Relaxed structures: Cmcm SnSe(010) on F-43m SiC(100)

1 cell of SnSe(010) on 2 of SiC(100), with [100] along [001]; the film is strained by +2.9% and +2.2% in the plane and −0.8% along its normal. The learned potential PET-MAD placed the film on the substrate, for up to three pairs of terminations. DFT then relaxed up to 6 Å on each side of the interface, with the rest of the substrate held and the rest of the film rigid, and the same atoms of each slab alone.

The interface (18 C, 8 Se, 18 Si and 8 Sn atoms), relaxed in r2SCAN+rVV10:
52
Lattice="3.0762 3.0762 0 -3.0762 3.0762 0 0 0 56" pbc="T T F"
Si 1.528 1.548 6.964
C 1.538 2.413 8.607
C -1.538 3.746 8.604
Si 0 0.004 9.544
Si -0.002 3.078 9.545
C 0.082 4.617 10.649
C -0.082 1.541 10.65
Si 1.538 1.54 11.711
Si -1.538 1.54 11.781
C -1.538 3.093 12.831
C 1.538 3.063 12.831
Si 0 0 13.917
Si 0 3.076 13.917
C 0 1.538 15.004
C 0 4.614 15.004
Si -1.538 1.538 16.092
Si 1.538 1.538 16.092
C -1.538 3.076 17.179
C 1.538 3.076 17.179
Si 0 0 18.267
Si 0 3.076 18.267
C 0 1.538 19.355
C 0 4.614 19.355
Si -1.538 1.538 20.442
Si 1.538 1.538 20.442
C -1.537 3.076 21.531
C 1.536 3.076 21.531
Si -0.001 3.082 22.623
Si 0 6.148 22.616
C -0.001 1.532 23.697
C -0.001 4.622 23.719
Si -1.518 1.537 24.799
Si 1.515 1.538 24.799
C -1.495 3.079 25.869
C 1.494 3.078 25.872
Si -0.001 3.206 26.904
Sn 0.003 5.791 27.334
Se -0.053 1.825 28.747
Se 0.131 5.142 31.133
Sn 0.586 2.492 31.711
Sn -1.658 3.367 34.387
Se 1.415 3.373 34.58
Se -1.658 3.371 37.072
Sn 1.413 3.366 37.265
Sn -0.12 4.905 40.207
Se -0.123 1.835 40.4
Se -0.12 4.909 42.891
Sn -0.125 1.828 43.084
Sn -2.01 3.011 46.074
Se 1.315 3.253 46.295
Se -1.75 3.26 48.754
Sn 1.091 3.035 48.985

The strained slab of Cmcm SnSe(010) alone (8 Se and 8 Sn atoms), relaxed in r2SCAN+rVV10:
16
Lattice="3.0762 3.0762 0 -3.0762 3.0762 0 0 0 33.6" pbc="T T F"
Sn -0.599 4.55 6.58
Se -0.373 1.705 6.805
Se -0.378 4.779 9.246
Sn -0.605 1.47 9.48
Sn -1.791 3.309 12.448
Se 1.282 3.315 12.64
Se -1.791 3.313 15.132
Sn 1.28 3.308 15.325
Sn -0.253 4.848 18.267
Se -0.256 1.777 18.46
Se -0.253 4.851 20.951
Sn -0.258 1.77 21.145
Sn -2.143 2.953 24.134
Se 1.181 3.195 24.355
Se -1.883 3.203 26.815
Sn 0.958 2.978 27.045

The interface (18 C, 8 Se, 18 Si and 8 Sn atoms), relaxed in r2SCAN+rVV10:
52
Lattice="3.0762 3.0762 0 -3.0762 3.0762 0 0 0 56" pbc="T T F"
C -1.54 3.111 7.454
Si -2.813 3.08 8.613
Si -0.267 3.081 8.611
C -0.004 1.541 9.662
C 0.003 4.617 9.662
Si 1.538 1.551 10.76
Si 1.539 4.606 10.763
C -1.54 3.078 11.835
C 1.538 3.078 11.84
Si 0 0 12.932
Si -0.002 3.076 12.931
C 0 1.538 14.011
C 0 4.614 14.011
Si -1.538 1.538 15.098
Si 1.538 1.538 15.098
C -1.538 3.076 16.186
C 1.538 3.076 16.186
Si 0 0 17.273
Si 0 3.076 17.273
C 0 1.538 18.361
C 0 4.614 18.361
Si -1.538 1.538 19.449
Si 1.538 1.538 19.449
C -1.538 3.076 20.536
C 1.538 3.076 20.536
Si -0.001 3.075 21.622
Si 3.076 3.075 21.622
C -0.005 1.537 22.714
C 0 4.612 22.709
Si 1.536 1.536 23.791
Si 1.534 4.612 23.804
C -1.545 3.089 24.884
C 1.533 3.057 24.886
Si -0.011 0.044 25.976
Si -0.013 3.035 25.973
C -0.191 1.538 27.063
Sn 0.775 4.617 27.918
Se 1.036 1.572 28.56
Se 0.76 4.569 30.713
Sn 0.347 1.217 31.241
Sn -0.744 3.085 34.062
Se 2.329 3.091 34.255
Se -0.744 3.089 36.747
Sn 2.327 3.084 36.94
Sn 0.794 4.623 39.882
Se 0.791 1.552 40.075
Se 0.794 4.627 42.566
Sn 0.789 1.546 42.76
Sn -1.096 2.728 45.749
Se 2.229 2.971 45.97
Se -0.836 2.978 48.429
Sn 2.005 2.753 48.66
